Relaxed crystal structures

HfMnAs2 (P3m1), relaxed in r2SCAN:
{"group": "P3m1", "cell": {"a": 3.887, "c": 6.716}, "sites": [["Hf", "1a", 0, 0, 0], ["As", "1b", "1/3", "2/3", 0.211], ["Mn", "1b", "1/3", "2/3", 0.5803], ["As", "1c", "2/3", "1/3", 0.7509]]}

HfMnAs2 (P-3m1), relaxed in r2SCAN:
{"group": "P-3m1", "cell": {"a": 3.752, "c": 6.254}, "sites": [["Hf", "1a", 0, 0, 0], ["Mn", "1b", 0, 0, 0.5], ["As", "2d", "1/3", "2/3", 0.2607]]}

ThMnAs2 (P-3m1), relaxed in r2SCAN:
{"group": "P-3m1", "cell": {"a": 4.061, "c": 6.756}, "sites": [["Th", "1a", 0, 0, 0], ["Mn", "1b", 0, 0, 0.5], ["As", "2d", "1/3", "2/3", 0.2749]]}

KMn3Sb4 (P-3m1), relaxed in r2SCAN:
{"group": "P-3m1", "cell": {"a": 4.143, "c": 13.794}, "sites": [["Mn", "1a", 0, 0, 0], ["Mn", "2c", 0, 0, 0.2155], ["K", "1b", 0, 0, 0.5], ["Sb", "2d", "1/3", "2/3", 0.1082], ["Sb", "2d", "1/3", "2/3", 0.6917]]}
